Relaxed structures: R-3 CrGeTe3(0001) on R-3m Sb2Te3(0001)

3 cells of CrGeTe3(0001) on 7 of Sb2Te3(0001), with [10-10] along [41-50]; the film is strained by −4.9% and −4.9% in the plane and +5.3% along its normal. The learned potential PET-MAD placed the film on the substrate, for up to three pairs of terminations. DFT then relaxed up to 6 Å on each side of the interface, with the rest of the substrate held and the rest of the film rigid, and the same atoms of each slab alone.

The interface (24 Cr, 24 Ge, 42 Sb and 135 Te atoms), relaxed in r2SCAN+rVV10:
225
Lattice="-2.141 11.1251 0 -8.5641 -7.4168 0 0 0 71.68" pbc="T T F"
Te -6.418 -3.708 7.188
Te -8.559 0 7.188
Te -4.277 0 7.188
Te -10.7 3.709 7.188
Te -6.418 3.709 7.188
Te -2.136 3.709 7.188
Te -4.277 7.417 7.188
Sb -8.56 -2.469 8.88
Sb -4.278 -2.469 8.88
Sb -6.419 1.239 8.88
Sb -2.137 1.239 8.88
Sb -8.56 4.948 8.88
Sb -4.278 4.948 8.88
Sb -2.137 8.656 8.88
Te -8.562 -4.942 10.852
Te -6.421 -1.234 10.852
Te -2.139 -1.234 10.852
Te -8.562 2.474 10.852
Te -4.28 2.474 10.852
Te -6.421 6.183 10.852
Te -2.139 6.183 10.852
Sb -6.423 -3.708 12.819
Sb -8.564 0 12.819
Sb -4.282 0 12.819
Sb 0 0 12.819
Sb -6.423 3.708 12.819
Sb -2.141 3.708 12.819
Sb -4.282 7.417 12.819
Te -8.564 -2.472 14.521
Te -4.282 -2.472 14.521
Te -6.423 1.236 14.521
Te -2.141 1.236 14.521
Te -8.564 4.944 14.521
Te -4.282 4.944 14.521
Te -2.141 8.653 14.521
Te -8.564 -4.945 17.549
Te -6.423 -1.236 17.549
Te -2.141 -1.236 17.549
Te -8.564 2.472 17.549
Te -4.282 2.472 17.549
Te -6.423 6.181 17.549
Te -2.141 6.181 17.549
Sb -6.423 -3.708 19.25
Sb -8.564 0 19.25
Sb -4.282 0 19.25
Sb 0 0 19.25
Sb -6.423 3.708 19.25
Sb -2.141 3.708 19.25
Sb -4.282 7.417 19.25
Te -8.564 -2.472 21.224
Te -4.282 -2.472 21.224
Te -6.423 1.236 21.224
Te -2.141 1.236 21.224
Te -8.564 4.944 21.224
Te -4.282 4.944 21.224
Te -2.141 8.653 21.224
Sb -8.564 -4.945 23.198
Sb -6.423 -1.236 23.198
Sb -2.141 -1.236 23.198
Sb -8.564 2.472 23.198
Sb -4.282 2.472 23.198
Sb -6.423 6.181 23.198
Sb -2.141 6.181 23.198
Te -6.423 -3.708 24.899
Te -8.564 0 24.899
Te -4.282 0 24.899
Te 0 0 24.899
Te -6.423 3.708 24.899
Te -2.141 3.708 24.899
Te -4.282 7.417 24.899
Te -8.564 -2.472 27.928
Te -4.282 -2.472 27.928
Te -6.423 1.236 27.928
Te -2.141 1.236 27.928
Te -8.564 4.944 27.928
Te -4.282 4.944 27.928
Te -2.141 8.653 27.928
Sb -8.564 -4.945 29.629
Sb -6.423 -1.236 29.629
Sb -2.141 -1.236 29.629
Sb -8.564 2.472 29.629
Sb -4.282 2.472 29.629
Sb -6.423 6.181 29.629
Sb -2.141 6.181 29.629
Te -6.419 -3.716 31.607
Te -8.557 -0.002 31.611
Te -4.284 0.009 31.61
Te -0.008 -0.001 31.613
Te -6.429 3.702 31.607
Te -2.139 3.714 31.607
Te -4.281 7.416 31.575
Sb -8.57 -2.48 33.583
Sb -4.281 -2.472 33.573
Sb -6.427 1.239 33.578
Sb -2.138 1.243 33.589
Sb -4.286 4.949 33.575
Sb -8.574 4.952 33.589
Sb -2.149 8.653 33.575
Te -8.561 -4.948 35.284
Te -6.39 -1.26 35.265
Te -2.131 -1.23 35.273
Te -8.6 2.45 35.271
Te -4.284 2.511 35.273
Te -6.43 6.19 35.274
Te -2.144 6.157 35.269
Te -6.451 -4.9 38.936
Te -0.827 0.525 38.941
Te -1.088 4.079 38.944
Te -3.239 -2.123 38.958
Te -7.27 -0.694 38.98
Te -4.312 1.258 38.967
Te -7.485 2.843 38.974
Te -5.091 5.468 38.954
Te -2.175 7.483 38.959
Ge -5.66 -2.572 39.58
Ge -9.913 2.383 39.583
Ge -3.499 3.591 39.58
Cr -8.497 -5.042 40.759
Cr -9.225 -1.332 40.77
Cr -2.782 -0.109 40.765
Cr -6.353 1.138 40.796
Cr -7.064 4.858 40.764
Cr -4.214 7.318 40.78
Ge -5.649 -2.563 41.957
Ge -9.916 2.385 41.96
Ge -3.498 3.607 41.958
Te -8.068 -3.03 42.58
Te -4.821 -0.247 42.591
Te -8.324 0.508 42.59
Te -1.891 1.739 42.578
Te -5.918 3.16 42.587
Te -9.108 4.711 42.581
Te -2.696 5.932 42.589
Te -6.181 6.699 42.584
Te -3.77 9.33 42.584
Te -6.492 -4.439 46.174
Te -3.595 -2.369 46.174
Te -6.837 -0.894 46.174
Te -0.413 0.342 46.174
Te -4.351 1.741 46.174
Te -7.877 2.576 46.174
Te -1.453 3.812 46.174
Te -4.696 5.286 46.174
Te -2.21 7.922 46.174
Ge -9.21 -1.331 46.737
Ge -2.786 -0.095 46.737
Ge -7.069 4.849 46.737
Cr -8.496 -5.04 47.969
Cr -5.641 -2.568 48.016
Cr -6.355 1.141 47.969
Cr -9.923 2.377 48.016
Cr -3.5 3.613 48.016
Cr -4.214 7.321 47.969
Ge -9.21 -1.331 49.248
Ge -2.786 -0.095 49.248
Ge -7.069 4.849 49.248
Te -7.644 -3.168 49.811
Te -5.159 -0.532 49.811
Te -8.401 0.942 49.811
Te -1.978 2.178 49.811
Te -5.503 3.013 49.811
Te -9.441 4.412 49.811
Te -3.018 5.648 49.811
Te -6.26 7.123 49.811
Te -3.363 9.193 49.811
Te -6.123 -4.603 53.476
Te -3.638 -1.967 53.476
Te -7.163 -1.133 53.476
Te -0.74 0.103 53.476
Te -3.982 1.578 53.476
Te -7.92 2.977 53.476
Te -1.497 4.214 53.476
Te -5.022 5.048 53.476
Te -1.841 7.758 53.476
Ge -8.496 -5.04 54.039
Ge -6.355 1.141 54.039
Ge -4.214 7.321 54.039
Cr -5.641 -2.568 55.271
Cr -9.21 -1.331 55.317
Cr -2.786 -0.095 55.317
Cr -9.923 2.377 55.271
Cr -3.5 3.613 55.271
Cr -7.069 4.849 55.317
Ge -8.496 -5.04 56.549
Ge -6.355 1.141 56.549
Ge -4.214 7.321 56.549
Te -7.688 -2.766 57.112
Te -4.79 -0.696 57.112
Te -8.728 0.704 57.112
Te -2.305 1.94 57.112
Te -5.547 3.414 57.112
Te -9.072 4.249 57.112
Te -2.649 5.485 57.112
Te -6.587 6.884 57.112
Te -3.406 9.595 57.112
Te -6.449 -4.841 60.777
Te -3.268 -2.131 60.777
Te -7.206 -0.731 60.777
Te -0.783 0.505 60.777
Te -4.308 1.34 60.777
Te -7.55 2.814 60.777
Te -1.127 4.05 60.777
Te -5.065 5.45 60.777
Te -2.167 7.52 60.777
Ge -5.641 -2.568 61.341
Ge -9.923 2.377 61.341
Ge -3.5 3.613 61.341
Cr -8.496 -5.04 62.619
Cr -9.21 -1.331 62.573
Cr -2.786 -0.095 62.573
Cr -6.355 1.141 62.619
Cr -7.069 4.849 62.573
Cr -4.214 7.321 62.619
Ge -5.641 -2.568 63.851
Ge -9.923 2.377 63.851
Ge -3.5 3.613 63.851
Te -8.014 -3.005 64.414
Te -4.833 -0.294 64.414
Te -8.358 0.54 64.414
Te -1.935 1.777 64.414
Te -5.873 3.176 64.414
Te -9.115 4.651 64.414
Te -2.692 5.887 64.414
Te -6.217 6.721 64.414
Te -3.732 9.357 64.414

The strained slab of R-3 CrGeTe3(0001) alone (24 Cr, 24 Ge and 72 Te atoms), relaxed in r2SCAN+rVV10:
120
Lattice="-2.141 11.1251 0 -8.5641 -7.4168 0 0 0 40.32" pbc="T T F"
Te -6.452 -4.896 7.396
Te -3.228 -2.11 7.401
Te -7.248 -0.711 7.401
Te -0.825 0.525 7.401
Te -4.311 1.283 7.396
Te -7.511 2.834 7.401
Te -1.087 4.07 7.401
Te -5.107 5.469 7.402
Te -2.17 7.464 7.396
Ge -5.643 -2.576 8.041
Ge -9.926 2.368 8.041
Ge -3.502 3.604 8.041
Cr -8.495 -5.043 9.216
Cr -9.213 -1.335 9.207
Cr -2.789 -0.098 9.206
Cr -6.355 1.137 9.216
Cr -7.072 4.846 9.207
Cr -4.213 7.318 9.216
Ge -5.641 -2.566 10.418
Ge -9.921 2.379 10.418
Ge -3.5 3.615 10.418
Te -8.063 -3.03 11.028
Te -4.828 -0.24 11.033
Te -8.317 0.506 11.029
Te -1.894 1.743 11.028
Te -5.921 3.151 11.028
Te -9.11 4.705 11.033
Te -2.687 5.941 11.033
Te -6.176 6.687 11.029
Te -3.779 9.332 11.027
Te -6.493 -4.442 14.691
Te -3.595 -2.372 14.691
Te -6.838 -0.897 14.691
Te -0.414 0.339 14.691
Te -4.352 1.739 14.691
Te -7.877 2.573 14.691
Te -1.454 3.809 14.691
Te -4.697 5.284 14.691
Te -2.211 7.919 14.691
Ge -9.21 -1.334 15.254
Ge -2.787 -0.098 15.254
Ge -7.07 4.847 15.254
Cr -8.497 -5.042 16.486
Cr -5.642 -2.57 16.532
Cr -6.356 1.138 16.486
Cr -9.924 2.374 16.532
Cr -3.501 3.61 16.532
Cr -4.215 7.319 16.486
Ge -9.21 -1.334 17.764
Ge -2.787 -0.098 17.764
Ge -7.07 4.847 17.764
Te -7.646 -3.171 18.328
Te -5.16 -0.535 18.328
Te -8.402 0.939 18.328
Te -1.979 2.176 18.328
Te -5.505 3.01 18.328
Te -9.443 4.41 18.328
Te -3.019 5.646 18.328
Te -6.261 7.12 18.328
Te -3.364 9.191 18.328
Te -6.124 -4.605 21.992
Te -3.639 -1.97 21.992
Te -7.164 -1.135 21.992
Te -0.741 0.101 21.992
Te -3.983 1.575 21.992
Te -7.921 2.975 21.992
Te -1.498 4.211 21.992
Te -5.023 5.045 21.992
Te -1.842 7.756 21.992
Ge -8.497 -5.042 22.556
Ge -6.356 1.138 22.556
Ge -4.215 7.319 22.556
Cr -5.642 -2.57 23.788
Cr -9.21 -1.334 23.834
Cr -2.787 -0.098 23.834
Cr -9.924 2.374 23.788
Cr -3.501 3.611 23.788
Cr -7.07 4.847 23.834
Ge -8.497 -5.042 25.066
Ge -6.356 1.138 25.066
Ge -4.215 7.319 25.066
Te -7.689 -2.769 25.629
Te -4.791 -0.698 25.629
Te -8.729 0.701 25.629
Te -2.306 1.937 25.629
Te -5.548 3.412 25.629
Te -9.073 4.246 25.629
Te -2.65 5.482 25.629
Te -6.588 6.882 25.629
Te -3.407 9.592 25.629
Te -6.45 -4.844 29.294
Te -3.269 -2.133 29.294
Te -7.207 -0.734 29.294
Te -0.784 0.502 29.294
Te -4.309 1.337 29.294
Te -7.551 2.811 29.294
Te -1.128 4.048 29.294
Te -5.066 5.447 29.294
Te -2.168 7.518 29.294
Ge -5.642 -2.57 29.857
Ge -9.924 2.374 29.857
Ge -3.501 3.611 29.857
Cr -8.497 -5.042 31.135
Cr -9.21 -1.334 31.089
Cr -2.787 -0.098 31.089
Cr -6.356 1.138 31.135
Cr -7.07 4.847 31.089
Cr -4.215 7.319 31.135
Ge -5.642 -2.57 32.367
Ge -9.924 2.374 32.367
Ge -3.501 3.611 32.367
Te -8.015 -3.007 32.931
Te -4.834 -0.297 32.931
Te -8.359 0.538 32.931
Te -1.936 1.774 32.931
Te -5.874 3.173 32.931
Te -9.116 4.648 32.931
Te -2.693 5.884 32.931
Te -6.218 6.718 32.931
Te -3.733 9.354 32.931
